Relaxed structures from a DFT study of CH3CH2CH3 adsorbed on Al/Ni-terminated NiAl(110)

They can include metastable forms and reference structures, such as a clean host or a free molecule. Learned potentials proposed many of the starting structures, and made any amorphous part.

A slab (Al32C3H8Ni32), relaxed in rev-vdW-DF2 with the first 32 atoms held:
75
Lattice="9.9787 0 0 -3.3262 9.408 0 0 0 25" pbc="T T F"
Ni 0 0 6
Al 2.495 0 6
Ni 4.989 0 6
Al 7.484 0 6
Al -0.832 2.352 6
Ni 1.663 2.352 6
Al 4.158 2.352 6
Ni 6.652 2.352 6
Ni -1.663 4.704 6
Al 0.832 4.704 6
Ni 3.326 4.704 6
Al 5.821 4.704 6
Al -2.495 7.056 6
Ni 0 7.056 6
Al 2.495 7.056 6
Ni 4.989 7.056 6
Al 0.832 1.176 8.037
Ni 3.326 1.176 8.037
Al 5.821 1.176 8.037
Ni 8.316 1.176 8.037
Ni 0 3.528 8.037
Al 2.495 3.528 8.037
Ni 4.989 3.528 8.037
Al 7.484 3.528 8.037
Al -0.832 5.88 8.037
Ni 1.663 5.88 8.037
Al 4.158 5.88 8.037
Ni 6.653 5.88 8.037
Ni -1.663 8.232 8.037
Al 0.832 8.232 8.037
Ni 3.326 8.232 8.037
Al 5.821 8.232 8.037
Ni 0.001 0.001 10.026
Ni 4.989 -0.001 10.028
Ni 1.663 2.352 10.03
Ni 6.653 2.353 10.027
Ni -1.663 4.704 10.029
Ni 3.326 4.703 10.028
Ni 0 7.056 10.028
Ni 4.989 7.055 10.028
Al 2.495 0 10.059
Al -0.831 2.353 10.058
Al 4.158 2.352 10.059
Al 0.831 4.704 10.059
Al 5.821 4.704 10.059
Al -2.495 7.056 10.059
Al 2.495 7.057 10.061
Al 4.157 9.407 10.061
Ni 3.326 1.176 11.984
Ni 8.316 1.179 11.98
Ni -0.001 3.528 11.983
Ni 4.989 3.529 11.982
Ni 1.662 5.88 11.982
Ni 6.651 5.88 11.983
Ni -1.663 8.233 11.982
Ni 3.325 8.232 11.991
Al 0.831 1.176 12.162
Al 5.82 1.18 12.153
Al 2.495 3.528 12.162
Al 7.483 3.529 12.161
Al -0.832 5.88 12.162
Al 4.158 5.877 12.157
Al 0.827 8.232 12.157
Al 5.824 8.233 12.153
H 3.344 8.278 14.584
H 7.249 1.254 15.176
H 5.734 8.818 15.213
H 5.574 0.86 15.635
C 3.612 8.556 15.624
H 5.295 7.156 15.674
C 6.63 0.626 15.84
C 5.079 8.218 15.868
H 2.969 7.936 16.272
H 6.846 0.932 16.876
H 5.372 8.438 16.907

A slab (Al32C3H8Ni32), relaxed in rev-vdW-DF2 with the first 32 atoms held:
75
Lattice="9.9787 0 0 -3.3262 9.408 0 0 0 25" pbc="T T F"
Ni 0 0 6
Al 2.495 0 6
Ni 4.989 0 6
Al 7.484 0 6
Al -0.832 2.352 6
Ni 1.663 2.352 6
Al 4.158 2.352 6
Ni 6.652 2.352 6
Ni -1.663 4.704 6
Al 0.832 4.704 6
Ni 3.326 4.704 6
Al 5.821 4.704 6
Al -2.495 7.056 6
Ni 0 7.056 6
Al 2.495 7.056 6
Ni 4.989 7.056 6
Al 0.832 1.176 8.037
Ni 3.326 1.176 8.037
Al 5.821 1.176 8.037
Ni 8.316 1.176 8.037
Ni 0 3.528 8.037
Al 2.495 3.528 8.037
Ni 4.989 3.528 8.037
Al 7.484 3.528 8.037
Al -0.832 5.88 8.037
Ni 1.663 5.88 8.037
Al 4.158 5.88 8.037
Ni 6.653 5.88 8.037
Ni -1.663 8.232 8.037
Al 0.832 8.232 8.037
Ni 3.326 8.232 8.037
Al 5.821 8.232 8.037
Ni 0.001 0.001 10.027
Ni 4.989 -0.001 10.028
Ni 1.664 2.352 10.029
Ni 6.653 2.353 10.027
Ni -1.663 4.704 10.029
Ni 3.326 4.704 10.028
Ni 0 7.056 10.028
Ni 4.989 7.055 10.028
Al 2.495 0 10.059
Al -0.831 2.353 10.058
Al 4.158 2.352 10.059
Al 0.832 4.704 10.06
Al 5.821 4.704 10.059
Al -2.495 7.056 10.059
Al 2.495 7.057 10.061
Al 4.157 9.407 10.061
Ni 3.327 1.175 11.983
Ni 8.318 1.178 11.979
Ni 0 3.527 11.983
Ni 4.99 3.528 11.982
Ni 1.663 5.879 11.982
Ni 6.652 5.88 11.983
Ni -1.662 8.232 11.982
Ni 3.326 8.231 11.991
Al 0.832 1.176 12.161
Al 5.821 1.18 12.153
Al 2.495 3.528 12.162
Al 7.484 3.529 12.161
Al -0.832 5.88 12.162
Al 4.159 5.876 12.158
Al 0.829 8.231 12.158
Al 5.825 8.233 12.152
H 3.382 8.293 14.606
H 6.908 1.336 15.183
H 5.664 9.218 15.176
C 3.625 8.617 15.639
H 5.327 0.677 15.675
H 5.514 7.51 15.658
C 6.411 0.618 15.859
C 5.133 8.524 15.851
H 3.106 7.905 16.304
H 6.596 0.96 16.89
H 5.409 8.797 16.881

A slab (Al32C3H8Ni32), relaxed in rev-vdW-DF2 with the first 32 atoms held:
75
Lattice="9.9787 0 0 -3.3262 9.408 0 0 0 25" pbc="T T F"
Ni 0 0 6
Al 2.495 0 6
Ni 4.989 0 6
Al 7.484 0 6
Al -0.832 2.352 6
Ni 1.663 2.352 6
Al 4.158 2.352 6
Ni 6.652 2.352 6
Ni -1.663 4.704 6
Al 0.832 4.704 6
Ni 3.326 4.704 6
Al 5.821 4.704 6
Al -2.495 7.056 6
Ni 0 7.056 6
Al 2.495 7.056 6
Ni 4.989 7.056 6
Al 0.832 1.176 8.037
Ni 3.326 1.176 8.037
Al 5.821 1.176 8.037
Ni 8.316 1.176 8.037
Ni 0 3.528 8.037
Al 2.495 3.528 8.037
Ni 4.989 3.528 8.037
Al 7.484 3.528 8.037
Al -0.832 5.88 8.037
Ni 1.663 5.88 8.037
Al 4.158 5.88 8.037
Ni 6.653 5.88 8.037
Ni -1.663 8.232 8.037
Al 0.832 8.232 8.037
Ni 3.326 8.232 8.037
Al 5.821 8.232 8.037
Ni 0 0 10.029
Ni 4.989 -0.001 10.027
Ni 1.662 2.351 10.027
Ni 6.652 2.352 10.028
Ni -1.663 4.705 10.027
Ni 3.325 4.703 10.028
Ni 0 7.056 10.03
Ni 4.99 7.057 10.027
Al 2.494 -0.001 10.059
Al 7.484 0 10.059
Al -0.832 2.352 10.059
Al 4.158 2.353 10.06
Al 0.831 4.704 10.059
Al 5.82 4.703 10.061
Al -2.495 7.057 10.059
Al 2.494 7.056 10.059
Ni 3.324 1.175 11.981
Ni 8.314 1.177 11.983
Ni -0.002 3.528 11.982
Ni 4.986 3.528 11.991
Ni 1.662 5.88 11.984
Ni 6.652 5.882 11.981
Ni -1.664 8.232 11.984
Ni 3.326 8.233 11.982
Al 0.83 1.177 12.162
Al 5.82 1.173 12.156
Al 2.488 3.527 12.155
Al 7.486 3.53 12.154
Al -0.833 5.88 12.163
Al 4.155 5.885 12.152
Al 0.831 8.232 12.162
Al 5.82 8.233 12.162
H 4.906 3.55 14.56
H 7.325 3.82 15.239
H 5.72 5.858 15.169
C 5.179 3.796 15.607
H 4.005 5.644 15.599
H 6.695 2.219 15.694
C 5.027 5.299 15.822
C 6.594 3.299 15.882
H 4.457 3.249 16.238
H 6.889 3.49 16.925
H 5.256 5.579 16.862

A slab (Al32C3H8Ni32), relaxed in rev-vdW-DF2 with the first 32 atoms held:
75
Lattice="9.9787 0 0 -3.3262 9.408 0 0 0 25" pbc="T T F"
Ni 0 0 6
Al 2.495 0 6
Ni 4.989 0 6
Al 7.484 0 6
Al -0.832 2.352 6
Ni 1.663 2.352 6
Al 4.158 2.352 6
Ni 6.652 2.352 6
Ni -1.663 4.704 6
Al 0.832 4.704 6
Ni 3.326 4.704 6
Al 5.821 4.704 6
Al -2.495 7.056 6
Ni 0 7.056 6
Al 2.495 7.056 6
Ni 4.989 7.056 6
Al 0.832 1.176 8.037
Ni 3.326 1.176 8.037
Al 5.821 1.176 8.037
Ni 8.316 1.176 8.037
Ni 0 3.528 8.037
Al 2.495 3.528 8.037
Ni 4.989 3.528 8.037
Al 7.484 3.528 8.037
Al -0.832 5.88 8.037
Ni 1.663 5.88 8.037
Al 4.158 5.88 8.037
Ni 6.653 5.88 8.037
Ni -1.663 8.232 8.037
Al 0.832 8.232 8.037
Ni 3.326 8.232 8.037
Al 5.821 8.232 8.037
Ni 0.001 0.001 10.027
Ni 4.989 -0.001 10.028
Ni 1.663 2.352 10.03
Ni 6.653 2.353 10.027
Ni -1.663 4.704 10.029
Ni 3.325 4.703 10.027
Ni -0.001 7.055 10.028
Ni 4.989 7.056 10.028
Al 2.494 0 10.059
Al -0.831 2.353 10.059
Al 4.157 2.352 10.059
Al 0.831 4.704 10.059
Al 5.821 4.704 10.059
Al -2.495 7.056 10.059
Al 2.495 7.057 10.061
Al 4.157 9.407 10.061
Ni 3.325 1.176 11.984
Ni 8.315 1.178 11.981
Ni -0.001 3.528 11.984
Ni 4.989 3.529 11.982
Ni 1.662 5.88 11.982
Ni 6.651 5.88 11.983
Ni -1.664 8.232 11.982
Ni 3.323 8.232 11.991
Al 0.83 1.176 12.163
Al 5.819 1.181 12.152
Al 2.494 3.528 12.162
Al 7.483 3.529 12.162
Al -0.833 5.88 12.162
Al 4.157 5.877 12.156
Al 0.826 8.231 12.156
Al 5.823 8.233 12.154
H 3.283 8.264 14.572
H 7.382 1.179 15.18
H 5.699 8.583 15.244
H 5.672 0.932 15.613
C 3.555 8.515 15.618
H 5.102 6.969 15.698
C 6.702 0.607 15.834
C 4.981 8.046 15.888
H 2.847 7.954 16.252
H 6.927 0.89 16.874
H 5.274 8.241 16.931

A slab (Al32C3H8Ni32), relaxed in rev-vdW-DF2 with the first 32 atoms held:
75
Lattice="9.9787 0 0 -3.3262 9.408 0 0 0 25" pbc="T T F"
Ni 0 0 6
Al 2.495 0 6
Ni 4.989 0 6
Al 7.484 0 6
Al -0.832 2.352 6
Ni 1.663 2.352 6
Al 4.158 2.352 6
Ni 6.652 2.352 6
Ni -1.663 4.704 6
Al 0.832 4.704 6
Ni 3.326 4.704 6
Al 5.821 4.704 6
Al -2.495 7.056 6
Ni 0 7.056 6
Al 2.495 7.056 6
Ni 4.989 7.056 6
Al 0.832 1.176 8.037
Ni 3.326 1.176 8.037
Al 5.821 1.176 8.037
Ni 8.316 1.176 8.037
Ni 0 3.528 8.037
Al 2.495 3.528 8.037
Ni 4.989 3.528 8.037
Al 7.484 3.528 8.037
Al -0.832 5.88 8.037
Ni 1.663 5.88 8.037
Al 4.158 5.88 8.037
Ni 6.653 5.88 8.037
Ni -1.663 8.232 8.037
Al 0.832 8.232 8.037
Ni 3.326 8.232 8.037
Al 5.821 8.232 8.037
Ni 0 0 10.028
Ni 4.99 -0.001 10.027
Ni 1.663 2.352 10.029
Ni 6.654 2.354 10.026
Ni -1.662 4.704 10.029
Ni 3.327 4.705 10.027
Ni -0.001 7.055 10.027
Ni 4.99 7.056 10.03
Al 2.495 0.001 10.061
Al 7.485 0 10.059
Al -0.83 2.352 10.059
Al 4.157 2.352 10.06
Al 0.832 4.704 10.059
Al 5.822 4.705 10.058
Al -2.495 7.056 10.059
Al 2.495 7.056 10.059
Ni 3.329 1.175 11.99
Ni 8.318 1.177 11.981
Ni 0.002 3.527 11.984
Ni 4.992 3.53 11.98
Ni 1.664 5.879 11.982
Ni 6.653 5.88 11.984
Ni -1.663 8.231 11.982
Ni 3.326 8.232 11.983
Al 5.828 1.178 12.147
Al 0.831 1.175 12.16
Al 2.496 3.531 12.158
Al 7.486 3.528 12.162
Al -0.831 5.88 12.162
Al 4.158 5.88 12.163
Al 0.832 8.227 12.152
Al 5.821 8.232 12.163
H 3.56 1.19 14.588
H 6.02 0.931 15.156
H 1.1 8.304 15.236
C 3.89 0.973 15.625
H 5.407 2.55 15.575
H -0.601 8.531 15.707
C 5.318 1.478 15.811
C 0.425 8.884 15.89
H 3.203 1.537 16.279
H 5.662 1.327 16.847
H 0.691 8.636 16.929
